Relaxed surfaces of BeLi6I8 (Fm-3m)

Miller indices refer to the conventional cell with roughly a = 11.8 Å. A slab's termination, or an adsorbate's site, needn't be the most stable one. Unless it was free, the lattice is the bulk crystal's, which may come from another functional.

A (110) slab (3 Be, 24 I and 18 Li atoms), relaxed in r2SCAN with the first 23 atoms held:
45
Lattice="8.4187 0 0 0 11.9059 0 0 0 26.9081" pbc="T T F"
I 2.257 5.953 11.197
I 6.162 5.953 11.197
Li 2.105 2.976 11.349
Li 6.314 2.976 11.349
Li 2.105 8.929 11.349
Li 6.314 8.929 11.349
I 1.953 0 11.501
I 6.466 0 11.501
Be 0 0 13.454
Li 4.209 0 13.454
I 0 2.761 13.454
I 4.209 2.976 13.454
Li 4.209 5.953 13.454
I 4.209 8.929 13.454
I 0 9.145 13.454
I 1.953 0 15.407
I 6.466 0 15.407
Li 2.105 2.976 15.559
Li 6.314 2.976 15.559
Li 2.105 8.929 15.559
Li 6.314 8.929 15.559
I 2.257 5.953 15.711
I 6.162 5.953 15.711
I 2.23 6.47 6.89
I 6.188 6.47 6.89
Be 4.209 7.389 7.702
Li 2.369 4.497 8.72
Li 6.05 4.497 8.72
I 0 2.983 9.035
I 4.209 9.226 9.095
I 4.209 2.626 9.19
I 0 9.211 9.232
Li 0 0.033 9.544
Li 0 6.609 9.744
Li 0 6.609 17.164
Li 0 0.033 17.364
I 4.209 2.626 17.718
I 0 9.211 17.676
I 4.209 9.226 17.814
I 0 2.983 17.873
Li 2.369 4.497 18.188
Li 6.05 4.497 18.188
Be 4.209 7.389 19.206
I 2.23 6.47 20.018
I 6.188 6.47 20.018

A (110) slab (3 Be, 24 I and 18 Li atoms), relaxed in r2SCAN with the first 15 atoms held:
45
Lattice="8.4187 0 0 0 11.9059 0 0 0 24.9555" pbc="T T F"
Li 0 0 11.349
I 0 2.976 11.349
I 4.209 3.192 11.349
Li 0 5.953 11.349
Be 4.209 5.953 11.349
I 4.209 8.714 11.349
I 0 8.929 11.349
I 2.257 5.953 13.302
I 6.162 5.953 13.302
Li 2.105 2.976 13.454
Li 6.314 2.976 13.454
Li 2.105 8.929 13.454
Li 6.314 8.929 13.454
I 1.953 0 13.606
I 6.466 0 13.606
I 0 2.144 6.927
I 0 9.762 6.927
I 4.209 2.927 7.035
I 4.209 8.979 7.035
Li 4.209 5.953 7.443
Li 4.209 0 7.469
Be 0 0 7.98
Li 2.121 2.981 8.964
Li 6.298 2.981 8.964
Li 2.121 8.925 8.964
Li 6.298 8.925 8.964
I 2.194 5.953 9.319
I 6.225 5.953 9.319
I 2.077 0 9.387
I 6.341 0 9.387
Li 4.209 0 15.096
I 4.209 2.909 15.761
I 4.209 8.997 15.761
I 0 2.277 16.17
Li 4.209 5.953 16.177
I 0 9.629 16.17
Be 0 0 17.371
Li 2.126 3.249 17.582
Li 6.292 3.249 17.582
Li 2.126 8.657 17.582
Li 6.292 8.657 17.582
I 2.102 5.953 17.991
I 6.317 5.953 17.991
I 2.064 0 18.548
I 6.355 0 18.548

A (311) slab (6 Be, 48 I and 36 Li atoms), relaxed in r2SCAN with the first 36 atoms held:
90
Lattice="14.5816 0 0 4.8605 16.1206 0 0 0 25.0493" pbc="T T F"
Li 4.861 0.733 10.73
Li 6.076 4.763 10.73
Li 13.367 4.763 10.73
Li 7.291 8.793 10.73
Li 8.506 12.823 10.73
Li 15.797 12.823 10.73
I 8.594 6.202 11.433
I 11.024 14.262 11.433
I 7.291 2.198 11.627
I 9.721 10.259 11.627
I 14.757 2.304 11.692
I 15.885 6.043 11.692
I 17.188 10.364 11.692
I 18.315 14.103 11.692
Be 2.43 3.664 12.525
Li 9.721 3.664 12.525
Li 3.645 7.694 12.525
Li 10.936 7.694 12.525
Be 4.861 11.724 12.525
Li 12.151 11.724 12.525
Li 6.076 15.754 12.525
Li 13.367 15.754 12.525
I 3.558 1.284 13.357
I 4.685 5.023 13.357
I 12.151 5.129 13.422
I 5.988 9.345 13.357
I 7.115 13.084 13.357
I 14.582 13.19 13.422
I 10.848 1.126 13.617
I 13.279 9.186 13.617
Li 6.076 2.565 14.32
Li 13.367 2.565 14.32
Li 14.582 6.595 14.32
Li 8.506 10.625 14.32
Li 15.797 10.625 14.32
Li 17.012 14.655 14.32
I 13.996 0.202 7.37
I 16.485 8.302 7.443
Li 6.677 6.873 7.607
I 8.438 4.853 7.727
I 10.759 12.756 7.821
Li 15.203 10.587 7.907
Li 12.749 2.411 8.009
I 14.641 4.308 7.993
I 17.139 12.438 7.981
I 6.168 0.518 8.113
I 8.635 8.69 8.095
Li 1.168 1.728 8.95
Li 1.996 5.998 8.947
Li 3.542 10.036 8.954
Li 4.691 14.161 8.996
Be 9.469 6.562 9.121
Li 11.112 10.322 9.13
Be 11.778 14.54 9.073
Li 8.618 1.548 9.206
I 14.193 14.935 9.392
I 11.798 7.006 9.452
I 5.024 7.214 9.704
I 7.356 15.317 9.849
I 11.009 2.803 9.981
I 3.578 3.354 10.045
I 6.003 11.356 10.049
I 13.612 10.826 10.052
I 1.293 4.042 14.995
I 3.713 12.046 15.009
I 11.678 15.818 14.984
I 9.354 7.686 15.078
I 19.354 16.097 15.205
I 16.809 8.052 15.341
I 11.06 11.626 15.596
I 8.573 3.44 15.663
Li 10.684 5.324 15.849
Be 12.75 9.968 15.926
Li 13.464 14.012 15.916
Be 10.373 1.772 15.979
Li 6.362 13.66 16.049
Li 2.42 1.338 16.106
Li 4.063 5.384 16.1
Li 5.035 9.605 16.097
I 12.154 3.114 16.935
I 7.232 11.025 17.036
I 14.624 11.271 16.958
Li 5.312 0.306 17.103
I 4.697 2.912 17.092
Li 7.754 8.395 17.094
I 15.109 15.844 17.228
I 12.654 7.966 17.315
Li 15.241 8.673 17.438
I 5.418 7.252 17.607
I 7.915 15.214 17.676

A (210) slab (4 Be, 32 I and 24 Li atoms), relaxed in r2SCAN with the first 30 atoms held:
60
Lattice="11.9059 0 0 -5.9529 13.3112 0 0 0 26.26" pbc="T T F"
I 5.953 7.794 11.037
Li 0 1.331 11.133
I 2.976 1.331 11.133
Li 5.953 1.331 11.133
I 8.929 1.331 11.133
Li -2.976 7.987 11.133
Li 2.976 7.987 11.133
I 0 8.179 11.23
I 5.953 4.09 12.272
Li 2.976 3.993 12.464
Li 8.929 3.993 12.464
I -2.761 10.649 12.464
Be 0 10.649 12.464
I 2.761 10.649 12.464
I 0 3.897 12.657
I 0 13.119 13.699
Li 2.976 0 13.796
Li 8.929 0 13.796
I -2.976 6.656 13.796
Li 0 6.656 13.796
I 2.976 6.656 13.796
Li 5.953 6.656 13.796
I 0 0.192 13.892
I 0 9.414 14.934
Be 0 2.662 15.127
I 2.761 2.662 15.127
I 9.145 2.662 15.127
Li -2.976 9.318 15.127
Li 2.976 9.318 15.127
I 5.953 9.222 15.319
I -3.782 13.286 7.027
I 3.782 13.286 7.027
Be 0 0.342 8.059
I 5.953 1.987 8.201
Li 3.247 2.401 8.427
Li 8.658 2.401 8.427
I 0 2.731 8.645
I 3.713 5.293 9.327
I 8.192 5.293 9.327
Li -2.891 12.299 9.603
Li 2.891 12.299 9.603
I 5.953 12.05 9.95
I 0 11.79 10.065
Be 5.953 5.508 10.257
Li 5.953 11.844 16.159
Li 0 12.122 16.332
I 0 5.127 16.393
I 5.953 5.314 16.57
I -2.97 11.89 16.568
I 2.97 11.89 16.568
Li 3.165 4.915 16.697
Li 8.741 4.915 16.697
I 0 1.296 17.574
Li 3.123 1.331 17.689
Li 8.783 1.331 17.689
I 5.953 0.922 18.24
Li 5.953 3.604 18.679
Li 0 3.733 18.805
I 2.937 3.804 19.251
I 8.968 3.804 19.251

A (211) slab (5 Be, 40 I and 30 Li atoms), relaxed in r2SCAN with the first 23 atoms held:
75
Lattice="8.4187 0 0 0 20.6216 0 0 0 26.4314" pbc="T T F"
I 2.257 8.468 11.913
I 6.162 8.468 11.913
Li 2.105 3.437 12.001
Li 6.314 3.437 12.001
Li 2.105 13.748 12.001
Li 6.314 13.748 12.001
I 1.953 19.027 12.088
I 6.466 19.027 12.088
I 4.209 5.28 13.04
Be 0 0 13.216
Li 4.209 0 13.216
I 0 5.155 13.216
Li 4.209 10.311 13.216
I 0 15.466 13.216
I 4.209 15.342 13.391
I 1.953 1.594 14.343
I 6.466 1.594 14.343
Li 2.105 6.874 14.431
Li 6.314 6.874 14.431
Li 2.105 17.185 14.431
Li 6.314 17.185 14.431
I 2.257 12.153 14.519
I 6.162 12.153 14.519
I 1.471 12.793 7.227
I 6.071 11.997 7.287
I 4.268 19.785 7.792
Li 6.324 7.185 7.897
Li 2.546 17.786 7.921
I 0.145 19.018 8.203
I 4.013 8.584 8.265
I 8.413 8.683 8.357
Be 7.843 13.128 8.504
Li 4.107 13.727 8.543
I 6.661 4.854 9.044
Li 4.312 3.775 9.147
Li 1.858 10.792 9.123
I 6.858 15.244 9.117
I 2.126 5.299 9.411
Li 6.379 20.165 9.532
Li 2.152 20.479 9.597
Li 6.301 10.204 9.666
I 2.658 15.803 9.678
Be 2.987 7.385 9.999
Li 0.263 17.162 10.424
I 8.293 12.041 10.75
I 4.175 1.759 10.81
Li 8.047 6.841 10.845
I 4.039 11.985 10.797
I 8.413 1.597 10.951
I 8.413 19.025 15.481
I 4.039 8.637 15.634
Li 8.047 13.78 15.586
I 4.175 18.862 15.621
I 8.293 8.581 15.681
Li 0.263 3.46 16.007
Be 2.987 13.236 16.433
Li 2.152 0.142 16.834
I 2.658 4.818 16.754
Li 6.301 10.418 16.765
Li 6.379 0.456 16.899
I 2.126 15.322 17.02
I 6.858 5.378 17.314
Li 1.858 9.83 17.308
Li 4.312 16.846 17.284
I 6.661 15.768 17.388
Li 4.107 6.894 17.889
Be 7.843 7.494 17.927
I 8.413 11.939 18.075
I 0.145 1.603 18.228
I 4.013 12.037 18.166
Li 2.546 2.836 18.511
Li 6.324 13.437 18.534
I 4.268 0.836 18.639
I 6.071 8.624 19.144
I 1.471 7.828 19.205
